Relaxed point defects in BiMg2PO6 (Cmcm)

Each is one defect in a periodic cell, named by the atoms that it adds and removes. Nearby atoms may have rearranged, and its site needn't be the most stable one. Unless it was free, the lattice is the bulk crystal's, which may come from another functional.

Bi in place of one Mg atom (Bi13Mg23O72P12, charge +2, atomic moments summing to 0.9 μB), loosely relaxed in r2SCAN:
120
Lattice="0 0 10.5688 0 11.9396 0 -11.7029 5.9698 0" pbc="T T T"
O -5.243 5.958 0.006
O -2.569 6.033 0.017
O -7.747 7.499 0.037
O -3.852 13.433 0.023
O -11.582 13.288 0.094
Bi -0.027 1.099 1.322
P -4.002 2.331 1.316
O -5.423 2.946 1.321
O -2.95 3.419 1.325
Mg -9.335 4.838 1.32
Mg -6.269 4.807 1.327
Mg -1.689 4.844 1.339
Bi -3.903 7.161 1.339
P -7.825 8.342 1.321
P -0.029 8.273 1.328
O -1.417 8.906 1.262
O -9.253 8.972 1.333
O -6.785 9.441 1.321
Mg -2.325 10.67 1.31
Mg -5.366 10.805 1.309
Bi -10.189 10.902 1.299
Bi -7.464 13.266 1.296
O -10.63 15.286 1.309
O -10.322 6.016 2.647
O -7.74 7.489 2.598
O -1.31 11.821 2.633
O -6.348 12.001 2.636
O -11.63 13.395 2.634
O -3.854 13.414 2.595
O -7.807 4.471 2.671
O -0.229 4.478 2.749
O -5.242 5.945 2.655
O -2.568 6.031 2.662
O -3.877 10.429 2.663
O -9.028 12.041 2.671
O -10.322 8.895 3.859
O -1.122 2.564 4.037
Bi -3.867 4.857 4.005
Mg -6.248 7.126 3.991
Mg -1.504 7.144 3.978
Mg -9.31 7.195 3.961
O -2.845 8.566 3.964
O -5.354 8.892 3.954
P -11.687 9.531 4.02
P -3.98 9.572 3.953
Bi -7.625 10.768 4.019
Mg -2.345 12.961 3.964
Mg -10.122 13.152 4.041
Mg -5.367 13.159 3.989
O -6.721 14.571 3.962
O -9.22 14.874 4.034
P -7.865 15.579 3.98
Bi -11.593 16.72 3.981
O -7.754 4.533 5.244
O -3.89 10.452 5.229
O 0 4.446 5.279
O -10.323 6.04 5.273
O -5.183 6.014 5.3
O -2.484 5.99 5.303
O -7.767 7.526 5.318
O -1.313 11.834 5.287
O -9.054 11.93 5.273
O -6.362 11.982 5.279
O -3.845 13.445 5.313
O -11.642 13.425 5.364
Bi -0.039 1.138 6.605
P -3.896 2.38 6.598
O -5.226 3.139 6.61
O -2.705 3.318 6.593
Mg -1.501 4.83 6.617
Mg -9.317 4.879 6.606
Mg -6.222 4.853 6.611
Bi -3.774 7.175 6.624
P -7.914 8.379 6.604
P -0.097 8.352 6.622
O -1.504 8.942 6.593
O -9.3 9.012 6.611
O -6.84 9.474 6.606
Mg -2.357 10.715 6.598
Mg -10.134 10.789 6.598
Mg -5.377 10.804 6.587
Bi -7.724 13.14 6.588
O -10.732 15.41 6.612
O -10.323 6.046 7.938
O -5.181 6.008 7.932
O -2.48 5.983 7.939
O -7.763 7.518 7.885
O -1.31 11.824 7.913
O -9.052 11.942 7.906
O -6.355 11.993 7.895
O -3.832 13.437 7.875
O -11.666 13.483 7.925
O -7.758 4.531 7.968
O -11.685 10.458 7.958
O -3.898 10.45 7.96
O -1.102 2.547 9.101
Bi -3.867 4.862 9.239
Mg -6.251 7.129 9.228
Mg -9.309 7.199 9.246
O -2.887 8.535 9.202
O -5.382 8.913 9.239
P -11.682 9.527 9.184
P -3.995 9.569 9.233
Bi -7.607 10.763 9.151
Mg -2.342 12.96 9.23
Mg -10.109 13.144 9.171
Mg -5.359 13.163 9.192
O -6.716 14.573 9.249
O -9.216 14.869 9.185
P -7.863 15.578 9.232
Bi -11.591 16.724 9.232
Mg -1.507 7.143 9.281
O -10.311 8.907 9.358
O -0.265 4.415 10.485
O -7.802 4.473 10.54
O -3.868 10.419 10.524
O -8.996 12.021 10.505
O -6.33 11.997 10.54
O -10.319 6.021 10.563
O -1.312 11.835 10.567

P in place of one O atom (Bi12Mg24O71P13, charge +1), loosely relaxed in r2SCAN:
120
Lattice="0 0 10.5688 0 11.9396 0 -11.7029 5.9698 0" pbc="T T T"
O -0.017 7.531 0.025
O -9.174 11.911 0.022
O -1.679 11.926 0.019
O -7.656 4.315 0.073
O -2.594 5.933 0.089
O -5.285 6.016 0.06
Bi -0.039 1.153 1.079
P -3.879 2.357 1.296
O -2.586 3.156 1.305
P -7.86 8.331 1.263
O -6.646 9.249 1.326
O -1.048 9.407 1.268
Mg -10.194 10.761 1.332
Mg -5.479 10.815 1.314
Bi -7.868 13.135 1.311
P -11.622 14.328 1.334
O -5.108 3.247 1.378
Mg -6.23 4.819 1.409
Mg -1.556 4.808 1.41
Bi -3.892 7.115 1.381
O -10.25 14.991 1.379
Mg -9.164 16.602 1.387
O -9.156 9.102 1.467
Mg -2.471 10.821 1.452
O -7.762 7.279 2.404
O -10.337 5.909 2.451
O -3.888 13.349 2.529
O -0.058 7.501 2.613
O -9.171 11.949 2.649
O -6.47 12.003 2.623
O -1.308 11.982 2.62
O -5.217 5.943 2.693
O -2.553 5.966 2.725
O -11.681 10.443 2.705
O -3.973 10.485 2.714
O -7.766 4.465 2.807
Mg -9.367 7.102 3.813
Mg -6.277 7.096 3.925
O -5.12 8.659 3.949
O -2.588 8.808 3.93
Bi -7.754 10.805 3.931
Mg -5.407 13.128 3.936
Mg -2.368 13.144 3.882
Bi -11.692 16.788 3.898
O -1.391 2.878 3.993
P -0.054 3.601 3.985
Bi -3.922 4.786 4.041
Mg -1.539 7.139 4.022
O -10.584 8.604 4.032
P -3.911 9.57 3.969
Mg -10.168 13.075 3.992
O -8.9 14.579 4.105
O -6.378 14.814 4.117
P -7.715 15.539 4.095
O -7.867 7.606 5.104
O -1.374 11.976 5.23
O -2.535 5.949 5.347
O -10.362 5.979 5.327
O -5.269 6.006 5.337
O -3.948 10.439 5.257
O -11.688 10.459 5.263
O -9.154 11.852 5.3
O -6.458 12.016 5.257
O -3.868 13.476 5.273
O -7.796 4.496 5.364
O -11.664 13.518 5.353
O -6.737 9.423 6.382
Bi -0.105 1.209 6.543
P -7.79 8.349 6.45
Mg -2.425 10.795 6.523
P -3.747 2.35 6.585
O -4.783 3.46 6.609
Mg -1.518 4.745 6.624
Mg -10.172 10.709 6.624
Mg -5.443 10.863 6.597
Bi -7.864 13.092 6.596
O -2.326 2.928 6.683
Mg -6.233 4.821 6.685
Mg -9.315 4.862 6.704
Bi -3.856 7.079 6.688
P -0.035 8.378 6.664
O -1.352 9.159 6.659
O -9.17 8.944 6.844
O -10.536 15.279 6.769
O -7.509 7.36 7.608
O -3.923 13.359 7.817
O -0.04 7.461 7.923
O -9.181 11.896 7.919
O -1.373 11.928 7.859
O -6.473 11.984 7.915
O -0.014 4.443 7.973
O -2.55 5.826 7.968
O -5.209 5.945 8.013
O -3.888 10.402 7.996
O -7.814 4.511 8.066
O -10.146 6.235 8.208
Mg -9.071 7.801 8.772
O -6.237 14.887 9.129
O -3.078 8.355 9.242
O -5.516 8.917 9.152
P -4.11 9.491 9.241
Mg -10.156 13.09 9.247
Mg -5.425 13.121 9.216
Mg -2.412 13.164 9.19
Bi -3.958 4.757 9.339
Mg -1.575 6.989 9.288
Mg -6.269 7.1 9.257
P -11.671 9.66 9.323
Bi -0.878 10.368 9.314
Bi -7.773 10.821 9.262
O -8.706 14.427 9.276
P -7.627 15.503 9.28
O -1.054 2.621 9.355
O -10.295 9.034 9.477
P -10.35 5.567 9.734
O -7.882 7.632 10.426
O -0.12 4.645 10.53
O -3.935 13.492 10.539
O -3.957 10.298 10.562
O -6.464 12.002 10.552

P in place of one O atom (Bi12Mg24O71P13, charge +3), loosely relaxed in r2SCAN:
120
Lattice="0 0 10.5688 0 11.9396 0 -11.7029 5.9698 0" pbc="T T T"
O -10.359 6.079 0.04
O -1.345 12.052 0.041
O -2.672 6.12 0.05
O -9.037 12.093 0.058
O -0.002 7.378 0.284
Mg -1.616 4.785 0.988
Mg -10.088 10.755 0.993
Bi -4.155 7.401 1.097
Bi -7.551 13.366 1.099
O -5.389 3.051 1.205
O -6.315 9.019 1.208
P -4.011 2.362 1.251
O -2.89 3.392 1.338
Mg -6.238 4.839 1.327
Mg -9.306 4.905 1.335
P -7.694 8.331 1.25
O -1.253 9.308 1.265
O -8.813 9.362 1.341
Mg -5.469 10.81 1.333
Mg -2.398 10.879 1.337
O -10.419 15.252 1.265
Bi 0 1.201 1.398
P -11.696 14.437 1.418
O -7.742 7.402 2.495
O -3.965 13.377 2.498
O -4.954 6 2.6
O -6.753 11.973 2.605
O -7.724 4.562 2.715
O -10.355 5.977 2.679
O -3.981 10.534 2.717
O -1.353 11.955 2.68
P -11.701 10.727 2.812
O -1.368 5.587 2.886
O 0.001 7.906 2.87
O -10.332 11.558 2.895
O -2.95 8.488 3.748
O -8.737 14.442 3.745
Mg -6.231 7.092 3.895
O -5.422 8.89 3.938
P -4.036 9.545 3.92
Mg -5.476 13.064 3.9
O -6.271 14.871 3.937
P -7.664 15.512 3.918
Mg -9.272 6.996 4.012
Bi -0.007 10.759 3.973
Mg -2.435 12.972 4.013
Bi -3.898 4.703 4.085
Mg -1.495 7.234 4.101
Bi -7.815 10.682 4.09
Mg -10.211 13.21 4.111
O -1.282 2.6 4.162
O -10.424 8.566 4.16
P -0.001 3.372 4.379
O -7.866 4.34 5.25
O -5.312 5.846 5.236
O -2.618 6.008 5.241
O -6.398 11.819 5.242
O -10.338 5.866 5.331
O -7.739 7.505 5.271
O -3.841 10.312 5.253
O -1.371 11.841 5.332
O -9.094 11.979 5.251
O -3.966 13.479 5.274
O -0.01 7.035 5.554
O 0 4.073 5.737
O -1.272 9.009 6.336
O -10.424 14.963 6.321
O -3.08 3.558 6.491
O -8.623 9.526 6.482
P -4.064 2.386 6.573
Mg -6.34 4.732 6.583
Bi -3.996 7.171 6.564
P -0.001 8.202 6.597
P -7.641 8.352 6.569
Mg -5.368 10.7 6.585
Mg -2.333 10.651 6.639
Bi -7.713 13.143 6.572
Mg -9.374 16.613 6.637
Bi -0.001 1.003 6.676
O -5.486 2.943 6.72
Mg -1.583 4.919 6.681
O -6.22 8.91 6.718
Mg -10.122 10.882 6.689
O -7.905 7.484 7.819
O -3.802 13.453 7.821
O -5.314 5.956 7.856
O -6.391 11.923 7.86
O -7.773 4.447 7.975
O -10.359 5.82 7.979
O -2.611 6.113 7.968
O -3.931 10.415 7.977
O -1.347 11.795 7.981
O -9.095 12.076 7.974
O -11.701 13.629 8.042
O -0.004 4.834 8.051
O -1.275 2.846 8.939
O -10.43 8.817 8.931
P -0.001 3.68 9.067
Mg -6.343 7.163 9.132
Mg -5.361 13.131 9.135
Bi -3.955 4.907 9.199
Mg -9.394 7.138 9.194
O -2.367 8.97 9.233
Bi -7.749 10.886 9.212
Mg -2.313 13.111 9.196
O -9.335 14.936 9.224
Mg -1.512 7.223 9.327
O -4.817 8.466 9.334
P -3.755 9.587 9.267
Mg -10.192 13.193 9.331
O -6.885 14.438 9.332
P -7.948 15.555 9.263
Bi -0.004 10.727 9.411
O -7.801 4.475 10.546
O -5.377 6.044 10.532
O -7.842 7.537 10.501
O -11.701 10.332 10.458
O -3.904 10.446 10.549
O -6.325 12.014 10.536
O -3.863 13.504 10.504

P in place of one O atom (Bi12Mg24O71P13, charge +5), loosely relaxed in r2SCAN:
120
Lattice="0 0 10.5688 0 11.9396 0 -11.7029 5.9698 0" pbc="T T T"
O -0.051 4.378 0.047
O -5.299 5.923 0.037
O -9.111 11.879 0.002
O -2.589 5.888 0.068
O -3.761 13.361 0.142
O -1.181 9.353 1.037
P -7.933 8.369 1.209
P -11.668 14.399 1.234
O -4.819 3.373 1.324
Mg -6.274 4.743 1.332
Bi -3.973 7.058 1.349
O -9.303 9.044 1.278
O -6.79 9.375 1.282
Mg -10.167 10.789 1.329
Mg -5.516 10.864 1.326
Bi -7.865 13.138 1.312
O -10.404 15.248 1.268
P -3.745 2.311 1.412
Mg -1.584 4.814 1.436
Mg -9.286 4.898 1.413
Mg -2.473 10.71 1.425
O -2.336 2.953 1.553
Bi -0.204 1.598 1.886
O -7.828 7.358 2.385
O -0.074 7.604 2.539
O -4.008 10.392 2.588
O -9.212 11.974 2.628
O -6.518 12.02 2.626
O -1.452 11.955 2.584
O -7.832 4.501 2.708
O -5.287 5.889 2.659
O -2.606 5.959 2.703
O -10.439 6.075 2.694
O -3.953 13.401 2.688
O -0.017 4.436 2.797
Mg -6.285 7.083 3.888
Mg -1.599 7.16 3.948
O -4.993 8.52 3.894
O -2.487 8.949 3.948
P -3.901 9.557 3.898
Bi -0.003 10.743 3.947
Bi -7.836 10.811 3.929
Mg -10.19 13.119 3.931
O -0.84 2.383 3.996
Bi -3.981 4.794 4.019
Mg -9.279 7.131 3.96
Mg -2.52 13.017 4.023
Mg -5.516 13.134 3.976
O -6.499 14.809 4.015
P -7.799 15.595 4.007
O -10.144 8.913 4.058
P -11.519 9.557 4.072
O -9.05 14.715 4.059
O -4.041 10.492 5.125
O -7.793 7.645 5.154
O -1.433 11.858 5.228
O -7.81 4.587 5.256
O -2.537 5.928 5.32
O -5.279 5.99 5.311
O -0.023 7.54 5.271
O -9.253 11.875 5.284
O -6.571 12.029 5.256
O -0.021 4.349 5.378
O -3.991 13.306 5.399
O -10.435 5.959 5.454
Mg -2.54 10.679 6.413
Bi -0.264 1.13 6.546
O -2.361 2.877 6.475
P -7.72 8.345 6.514
O -6.695 9.439 6.508
Mg -5.479 10.954 6.539
P -3.797 2.316 6.61
O -4.838 3.415 6.603
Mg -1.566 4.707 6.634
Mg -9.271 4.751 6.606
Bi -7.915 13.115 6.574
P -11.659 14.239 6.606
Mg -6.254 4.824 6.653
Bi -3.882 7.028 6.655
Mg -10.119 10.67 6.664
O -10.432 15.131 6.744
O -1.196 9.213 6.754
O -9.127 8.893 6.966
O -7.446 7.307 7.632
O -3.97 10.334 7.843
O -0.008 7.363 7.865
O -1.527 11.7 7.878
O -9.132 11.871 7.919
O -6.434 12.111 7.916
O -3.885 13.46 7.939
O -7.841 4.477 7.976
O -2.528 5.81 7.971
O -5.191 5.897 7.982
O -11.598 10.241 8.071
O -10.433 6.119 8.521
Mg -8.988 7.807 8.733
Bi -0.627 10.012 8.876
O -2.48 8.791 9.137
P -3.85 9.599 9.189
Bi -7.659 10.88 9.238
Mg -10.092 13.041 9.247
Mg -2.423 13.025 9.231
O -1.549 2.841 9.29
Bi -3.98 4.686 9.314
Mg -1.529 6.887 9.299
Mg -6.2 7.063 9.264
Mg -5.417 13.244 9.272
O -8.816 14.514 9.285
P -7.743 15.595 9.293
P -0.22 3.528 9.356
O -4.983 8.632 9.395
O -6.335 14.985 9.357
O -10.823 8.291 9.483
P -10.878 6.586 9.953
O -0.693 12.262 10.233
O -7.852 7.658 10.373
O -3.701 10.587 10.372
O -7.906 4.564 10.547
O -11.653 13.478 10.537
O -6.406 12.069 10.555

P in place of one O atom (Bi12Mg24O71P13, charge +7), loosely relaxed in r2SCAN:
120
Lattice="0 0 10.5688 0 11.9396 0 -11.7029 5.9698 0" pbc="T T T"
O -10.353 6.046 0.043
O -1.347 12.013 0.044
Mg -1.797 4.491 0.713
Mg -9.905 10.46 0.713
O 0 7.258 0.817
Bi -4.135 7.279 1.093
Bi -7.568 13.255 1.096
P -4.135 2.315 1.31
Mg -6.258 4.76 1.332
Bi -11.701 7.159 1.349
P -7.566 8.284 1.312
O -6.117 8.82 1.272
Mg -5.447 10.733 1.331
O -5.586 14.787 1.271
Mg -9.228 4.996 1.361
Mg -2.476 10.967 1.362
O -3.202 3.505 1.483
O -1.295 9.333 1.517
O -8.505 9.469 1.483
O -10.411 15.303 1.517
P -0.001 8.659 1.64
P -11.702 12.259 2.141
O -1.277 5.572 2.353
O -10.422 11.544 2.353
O -7.725 7.347 2.533
O -3.976 13.316 2.53
O -5.024 5.949 2.607
O -6.681 11.92 2.606
O -7.729 4.55 2.736
O -10.36 6.025 2.679
O -3.978 10.521 2.736
O -1.343 11.996 2.679
O 0 7.672 3.057
O -1.286 2.76 3.741
O -10.421 8.731 3.739
O -2.998 8.487 3.808
O -8.701 14.451 3.808
Mg -6.244 7.128 3.913
Mg -5.46 13.101 3.911
Mg -9.231 7.034 3.976
P -4.043 9.587 3.968
Bi 0 10.892 4.006
Mg -2.473 13.002 3.976
P -7.66 15.556 3.967
Bi -4.101 4.629 4.076
O -5.451 8.962 4.056
Bi -7.602 10.591 4.079
O -6.249 14.938 4.052
P -0.002 3.284 4.24
Mg -1.635 7.448 4.607
Mg -10.068 13.413 4.605
O -0.001 4.38 5.235
O -5.392 5.895 5.236
O -2.677 5.91 5.184
O -9.025 11.877 5.187
O -6.312 11.871 5.235
O -7.901 4.398 5.278
O -10.35 5.986 5.329
O -7.775 7.514 5.29
O -3.804 10.371 5.279
O -1.355 11.955 5.33
O -3.928 13.489 5.287
O -11.702 12.927 5.748
O -1.288 8.931 6.372
O -10.419 14.906 6.372
O -2.367 3.044 6.539
Bi -4.088 7.097 6.545
O -9.351 9 6.535
Bi -7.616 13.071 6.547
P -3.75 2.388 6.581
O -4.85 3.461 6.631
Mg -6.366 4.759 6.599
Mg -1.582 4.839 6.566
P -7.96 8.359 6.579
O -6.875 9.448 6.618
Mg -5.341 10.73 6.597
Mg -2.332 10.718 6.648
Mg -10.12 10.805 6.567
Mg -9.372 16.69 6.647
Bi -11.702 7.113 6.678
P 0 8.172 6.739
O -2.674 5.974 7.821
O -9.027 11.94 7.821
O 0 4.443 7.893
O -5.394 5.998 7.874
O -7.857 7.511 7.869
O -6.31 11.969 7.874
O -3.841 13.468 7.864
O -7.822 4.402 7.979
O -10.366 5.945 7.97
O -3.887 10.362 7.976
O -1.335 11.91 7.97
O 0 7.63 8.185
Bi -4.091 4.831 9.133
Mg -1.715 7.111 9.139
Bi -7.61 10.795 9.132
Mg -9.988 13.076 9.139
Mg -6.352 7.163 9.193
Mg -5.349 13.135 9.19
Mg -2.336 1.212 9.25
Mg -9.364 7.185 9.251
O -4.793 8.438 9.314
O -2.331 8.936 9.306
P -3.732 9.557 9.286
P -11.702 9.722 9.26
O -6.898 14.417 9.304
O -9.364 14.897 9.304
P -7.968 15.527 9.284
Bi -11.7 16.76 9.347
O -1.294 2.966 9.539
O -10.402 8.942 9.537
O 0.001 4.822 10.416
O -5.409 5.968 10.54
O -2.705 6.009 10.462
O -6.296 11.943 10.539
O -8.994 11.977 10.462
O -7.811 4.457 10.555
O -7.84 7.546 10.559
O -3.892 10.429 10.555
O -3.861 13.521 10.555

P in place of one O atom (Bi12Mg24O71P13, charge -1), loosely relaxed in r2SCAN:
120
Lattice="0 0 10.5688 0 11.9396 0 -11.7029 5.9698 0" pbc="T T T"
O -9.174 11.897 0.007
O -3.854 13.487 0.002
O -7.853 7.394 0.056
O -0.414 6.801 0.526
P -10.284 14.977 0.752
Bi -0.15 1.234 1.29
P -3.755 2.389 1.307
O -2.395 3.083 1.327
O -4.887 3.407 1.331
Mg -6.242 4.805 1.303
Mg -1.488 4.912 1.284
Mg -9.2 5.233 1.275
Bi -3.921 7.128 1.284
P -7.843 8.346 1.294
O -9.103 9.188 1.276
O -6.586 9.199 1.257
Mg -2.401 10.68 1.31
Mg -10.228 10.792 1.324
Mg -5.474 10.82 1.311
Bi -7.932 13.155 1.325
P -0.271 8.06 1.436
O -1.572 8.882 1.353
O -5.281 6.002 2.621
O -10.387 6.132 2.623
O -7.831 7.468 2.58
O -1.368 11.853 2.598
O -3.872 13.426 2.568
O -0.043 4.511 2.714
O -7.795 4.564 2.67
O -2.588 5.991 2.652
O -3.912 10.431 2.681
O -6.482 11.93 2.65
O -9.215 11.962 2.658
O -0.094 7.584 2.917
O -1.003 2.525 3.923
Bi -3.957 4.814 3.926
Mg -6.3 7.155 3.936
O -5.313 8.828 3.95
O -10.232 8.931 3.935
Mg -2.354 13.023 3.938
Mg -5.445 13.092 3.931
O -9.021 14.688 3.928
O -6.489 14.765 3.875
P -7.781 15.575 3.921
Bi -11.627 16.765 3.89
Mg -9.339 7.206 3.982
P -11.616 9.563 3.958
P -3.992 9.58 3.978
Bi -7.817 10.794 3.964
Mg -10.196 13.104 4.045
Mg -1.601 7.094 4.097
O -2.803 8.632 4.058
O -7.793 4.475 5.23
O -10.337 5.973 5.249
O -5.25 6.02 5.238
O -3.944 10.487 5.241
O -1.332 11.848 5.235
O -0.038 4.417 5.267
O -2.598 5.894 5.31
O -7.788 7.465 5.315
O -9.17 11.938 5.296
O -6.479 11.978 5.284
O -3.886 13.416 5.278
O -11.696 13.267 5.592
O -4.98 3.349 6.512
Mg -6.25 4.851 6.536
O -9.02 9.245 6.54
Bi -0.068 1.134 6.594
P -3.821 2.36 6.555
O -2.471 3.068 6.568
Mg -9.331 4.833 6.587
Mg -1.54 4.787 6.616
Bi -3.88 7.128 6.622
P -7.78 8.376 6.577
O -6.507 9.206 6.582
Mg -2.379 10.737 6.582
Mg -10.202 10.793 6.616
Mg -5.441 10.843 6.608
Bi -7.851 13.115 6.622
O -1.295 9.116 6.662
O -10.453 15.142 6.708
P -0.013 8.309 6.77
O -3.915 13.439 7.845
O -7.752 4.488 7.918
O -2.578 5.933 7.916
O -10.331 6 7.892
O -5.283 6.003 7.891
O -7.8 7.5 7.863
O -9.182 11.949 7.926
O -1.397 11.925 7.853
O -6.46 12.014 7.919
O -0.056 4.531 7.999
O -3.905 10.428 7.967
O -0.006 7.582 8.162
O -0.942 2.467 9.131
O -10.179 8.951 9.094
O -8.428 14.329 9.075
O -6.088 3.105 9.211
Bi -4.038 4.749 9.216
Mg -6.32 7.139 9.225
Mg -9.343 7.209 9.169
O -5.311 8.799 9.225
P -11.581 9.531 9.201
P -3.984 9.542 9.242
Mg -2.361 13.04 9.193
Mg -5.42 13.153 9.245
P -7.533 15.556 9.179
Mg -1.606 6.996 9.326
O -2.807 8.57 9.252
Bi -7.793 10.808 9.253
Mg -10.059 13.192 9.321
Bi -11.646 16.751 9.289
O -7.766 4.447 10.467
O -5.333 5.974 10.519
O -10.405 6.178 10.514
O -3.933 10.417 10.526
O -6.46 12.001 10.541
O -0.009 4.279 10.555
O -2.722 5.844 10.566
O -1.404 11.868 10.566

P in place of one O atom (Bi12Mg24O71P13, charge -3), loosely relaxed in r2SCAN:
120
Lattice="0 0 10.5688 0 11.9396 0 -11.7029 5.9698 0" pbc="T T T"
O -2.735 5.877 0.02
O -7.852 7.437 0.079
O -1.55 12.139 0.098
O -0.462 6.758 0.627
P -10.33 14.901 0.783
Bi -0.143 1.23 1.227
Mg -9.236 5.182 1.244
Mg -2.291 10.7 1.223
P -3.803 2.412 1.282
O -2.492 3.183 1.298
Mg -6.253 4.832 1.322
Mg -1.495 4.923 1.296
Bi -3.919 7.154 1.326
P -7.789 8.368 1.326
O -6.479 9.142 1.301
O -8.98 9.304 1.319
Mg -10.234 10.811 1.299
Mg -5.426 10.82 1.303
Bi -7.94 13.163 1.295
O -4.986 3.376 1.355
P -0.324 8.006 1.533
O -1.635 8.799 1.509
O -3.869 13.426 2.533
O -10.361 6.047 2.605
O -5.297 6.011 2.647
O -7.83 7.492 2.611
O -1.318 11.834 2.603
O -6.459 11.926 2.634
O -9.206 11.97 2.636
O -7.795 4.543 2.673
O -0.026 4.502 2.694
O -2.599 5.977 2.68
O -3.867 10.409 2.68
O -0.096 7.516 3
O -1.145 2.619 3.912
Bi -3.982 4.802 3.946
O -10.32 8.833 3.928
O -5.341 8.862 3.943
P -11.665 9.544 3.941
Bi -7.783 10.784 3.929
Mg -2.328 12.982 3.916
Mg -5.419 13.105 3.901
O -8.95 14.615 3.904
O -6.439 14.795 3.897
P -7.76 15.565 3.931
Bi -11.64 16.719 3.883
Mg -9.375 7.128 3.98
Mg -6.313 7.172 3.972
P -3.992 9.569 3.979
Mg -1.619 7.056 4.135
O -2.862 8.556 4.087
Mg -10.176 13.079 4.06
O -0.028 4.425 5.24
O -7.814 4.459 5.238
O -10.376 5.897 5.208
O -3.924 10.469 5.243
O -1.351 11.781 5.197
O -2.621 5.874 5.332
O -5.265 6.027 5.263
O -7.815 7.456 5.345
O -9.124 11.937 5.271
O -6.442 11.976 5.254
O -3.88 13.452 5.252
O -0.024 7.135 5.654
P -3.865 2.381 6.542
O -5.078 3.31 6.5
O -6.481 9.212 6.517
O -8.983 9.299 6.55
O -10.458 15.048 6.506
Bi -0.066 1.147 6.618
O -2.57 3.17 6.58
Mg -1.511 4.801 6.614
Mg -6.282 4.87 6.554
Bi -3.857 7.139 6.648
P -7.766 8.397 6.587
O -1.321 9.017 6.627
Mg -2.312 10.734 6.607
Mg -10.188 10.823 6.578
Mg -5.408 10.838 6.59
Bi -7.803 13.119 6.588
Mg -9.429 4.846 6.665
P -0.012 8.245 6.735
O -10.175 6.318 7.705
O -1.38 11.944 7.824
O -3.933 13.44 7.816
O -7.751 4.495 7.936
O -2.539 5.944 7.934
O -5.272 6.019 7.913
O -7.742 7.589 7.907
O -9.149 11.977 7.887
O -6.437 12.008 7.896
O -3.886 10.395 7.955
O -11.701 10.554 7.968
O -11.673 13.583 8.181
O -0.958 2.568 9.068
O -8.355 14.305 9.11
O -6.06 3.138 9.203
Bi -4.023 4.771 9.24
Mg -9.378 7.224 9.179
Mg -6.319 7.179 9.25
O -3.003 8.42 9.245
O -5.44 8.928 9.222
O -10.166 9.014 9.166
P -4.041 9.535 9.236
P -11.574 9.592 9.185
Bi -7.78 10.788 9.228
Mg -2.305 13.047 9.152
Mg -5.416 13.162 9.231
P -7.514 15.568 9.193
Mg -9.986 13.219 9.262
Mg -1.604 7.028 9.359
Bi -11.45 16.329 9.412
O -7.745 4.435 10.494
O -0.036 4.358 10.526
O -5.339 6.003 10.541
O -10.406 6.141 10.505
O -3.902 10.394 10.518
O -9.172 11.906 10.539
O -6.446 11.967 10.517
O -3.915 13.551 10.531

P in place of one O atom (Bi12Mg24O71P13, charge +4, atomic moments summing to 0.6 μB), relaxed in r2SCAN:
120
Lattice="0 0 10.5688 0 11.9396 0 -11.7029 5.9698 0" pbc="T T T"
O -8.999 12.127 -0.001
O -10.358 6.05 0.062
O -1.346 12.029 0.06
O -0.003 7.387 0.267
Mg -1.721 4.788 0.895
Mg -9.983 10.759 0.899
Bi -4.191 7.419 1.072
Bi -7.517 13.393 1.077
O -5.414 3.039 1.215
O -6.293 9.009 1.219
P -4.028 2.359 1.266
Mg -6.252 4.849 1.317
P -7.679 8.328 1.265
O -1.24 9.3 1.299
Mg -5.455 10.819 1.322
O -10.409 15.228 1.3
O -2.931 3.413 1.386
Mg -9.304 4.888 1.356
Bi -11.702 7.132 1.399
O -8.777 9.38 1.388
Mg -2.397 10.865 1.356
P -11.69 14.417 1.422
O -7.734 7.397 2.505
O -3.973 13.37 2.507
O -4.97 5.996 2.589
O -6.737 11.969 2.594
O -7.719 4.571 2.725
O -10.356 5.966 2.695
O -3.984 10.543 2.726
O -1.351 11.947 2.696
O -1.325 5.547 2.761
O -10.375 11.516 2.767
O 0.001 7.848 2.869
P -11.702 10.743 2.859
O -2.985 8.483 3.747
O -8.701 14.44 3.748
Mg -6.235 7.105 3.895
P -4.047 9.561 3.929
Mg -5.471 13.077 3.899
P -7.651 15.53 3.929
Mg -9.252 6.967 4.022
O -5.442 8.918 3.96
Bi -0.007 10.757 3.986
Mg -2.455 12.942 4.023
O -6.25 14.899 3.96
O -1.294 2.59 4.137
Bi -3.977 4.678 4.068
Mg -1.518 7.276 4.108
O -10.421 8.55 4.136
Bi -7.736 10.653 4.075
Mg -10.188 13.258 4.12
P -0.003 3.303 4.387
O -5.329 5.851 5.233
O -2.616 5.978 5.168
O -6.377 11.823 5.237
O -9.094 11.953 5.176
O -7.872 4.353 5.258
O -10.345 5.868 5.347
O -7.74 7.518 5.28
O -3.833 10.324 5.259
O -1.364 11.844 5.348
O -3.965 13.491 5.282
O -0.009 7 5.534
O 0 4.116 5.671
O -1.277 8.979 6.299
O -10.423 14.936 6.285
O -3.029 3.537 6.517
Bi -3.988 7.175 6.524
O -8.678 9.506 6.507
Bi -7.716 13.145 6.534
P -4.04 2.389 6.59
Mg -6.35 4.745 6.589
P -0.002 8.178 6.571
P -7.668 8.358 6.587
Mg -2.328 10.639 6.65
Mg -5.355 10.713 6.592
Mg -9.379 16.603 6.648
Bi 0.001 0.982 6.707
O -5.451 2.975 6.749
Mg -1.587 4.926 6.662
O -6.257 8.944 6.748
Mg -10.118 10.894 6.666
O -5.32 5.995 7.832
O -7.923 7.477 7.829
O -6.385 11.961 7.837
O -3.786 13.445 7.831
O -2.604 6.126 7.924
O -9.1 12.093 7.93
O -7.769 4.456 7.98
O -10.36 5.81 7.996
O 0.001 7.638 8.014
O -3.934 10.422 7.983
O -1.347 11.786 7.997
O -0.001 4.739 8.076
O -1.286 2.846 9.123
Mg -6.348 7.191 9.117
O -10.425 8.808 9.118
Mg -5.359 13.158 9.122
P -0.001 3.661 9.173
Bi -3.984 4.934 9.155
Mg -9.384 7.116 9.225
O -2.346 8.997 9.217
Bi -7.72 10.904 9.161
Mg -2.322 13.092 9.225
O -9.358 14.966 9.205
Mg -1.515 7.242 9.308
O -4.792 8.464 9.346
P -3.743 9.596 9.269
Mg -10.189 13.212 9.311
O -6.913 14.433 9.342
P -7.962 15.566 9.264
Bi -0.006 10.704 9.422
O -5.403 6.046 10.513
O -7.841 7.551 10.512
O -6.304 12.015 10.518
O -3.866 13.52 10.514
O -7.815 4.475 10.552
O -2.706 6.155 10.563
O -11.702 10.399 10.551
O -3.889 10.447 10.556
